Relaxed structures: In0.125Ga0.875As/Al0.1875Ga0.8125As on GaAs(001)

Each layer is strained to the substrate's lattice, and an alloy is one quasirandom cell.

A superlattice of the two layers (Al4As48Ga40In4), relaxed in r2SCAN:
96
Lattice="7.9917 0 0 0 7.9917 0 0 0 34.2361" pbc="T T T"
Ga 0.025 4.02 0.714
Ga 3.974 4.016 0.73
In 0.025 7.978 0.721
Ga 3.967 7.973 0.731
As 6 4.093 2.091
As 1.996 4 2.191
As 5.901 7.895 2.176
As 2.085 0.004 2.277
In 5.984 2.02 3.63
Ga 2.011 5.98 3.65
Ga 5.978 5.974 3.639
Ga 2.016 2.019 3.655
As 0.087 1.999 5.137
As 3.998 5.977 5.079
As 7.989 5.992 5.057
As 3.914 2.007 5.159
Ga 0.015 4.012 6.513
Ga 3.985 4.009 6.515
Ga 0.014 7.975 6.512
Ga 3.983 7.973 6.515
As 2.012 4.009 7.924
As 5.983 3.996 7.904
As 1.999 7.978 7.944
As 5.994 7.99 7.924
Ga 2.014 2.011 9.335
Ga 5.979 2.01 9.335
Ga 2.013 5.981 9.334
Ga 5.977 5.98 9.333
As 0.002 2.084 10.711
As 0.011 5.91 10.69
As 3.995 1.993 10.79
As 3.981 5.995 10.769
Ga 0.022 4.011 12.194
Ga 3.983 4.007 12.196
In 0.023 7.98 12.218
Ga 3.978 7.975 12.21
As 5.998 4.081 13.57
As 2.005 3.995 13.655
As 5.898 7.898 13.673
As 2.096 0.004 13.758
Ga 2.026 2.024 15.13
In 5.982 2.022 15.128
Ga 2.019 5.969 15.119
Ga 5.973 5.962 15.116
As 0.001 5.99 16.519
As 0.101 1.998 16.615
As 3.996 5.964 16.563
As 3.91 2.018 16.656
Ga 0.02 4.016 17.98
Ga 3.979 4.014 18.03
Al 0.02 7.969 17.973
Ga 3.978 7.967 17.987
As 1.989 4.019 19.431
As 6.005 3.998 19.39
As 1.994 7.965 19.412
As 5.998 7.987 19.372
Ga 1.996 1.993 20.802
Ga 5.995 1.993 20.794
Ga 1.996 5.997 20.847
Ga 5.995 5.996 20.802
As 3.998 1.998 22.212
As 7.989 1.995 22.216
As 4.006 5.994 22.23
As 7.98 5.995 22.235
Ga 3.999 0.003 23.634
Al 7.987 0.004 23.627
Ga 3.999 3.992 23.634
Al 7.988 3.991 23.627
As 1.992 0.001 25.035
As 5.998 0.003 25.039
As 1.995 3.995 25.038
As 5.996 3.994 25.043
Ga 1.997 1.996 26.451
Ga 5.993 1.996 26.451
Ga 1.997 5.996 26.451
Ga 5.993 5.996 26.451
As 3.997 1.988 27.852
As 7.988 1.994 27.866
As 3.996 6.005 27.857
As 7.989 6 27.871
Ga 3.998 3.993 29.235
Ga 3.997 0.005 29.283
Al 7.986 0.005 29.288
Ga 7.987 3.994 29.275
As 1.998 0.013 30.69
As 5.989 0.005 30.709
As 2.02 3.988 30.65
As 5.968 3.995 30.669
Ga 2.018 2.019 32.1
Ga 5.967 2.019 32.11
Ga 2.017 5.978 32.055
Ga 5.966 5.978 32.1
As 0.02 5.907 33.428
As 0.001 2.093 33.469
As 3.966 5.993 33.524
As 3.988 2.001 33.565
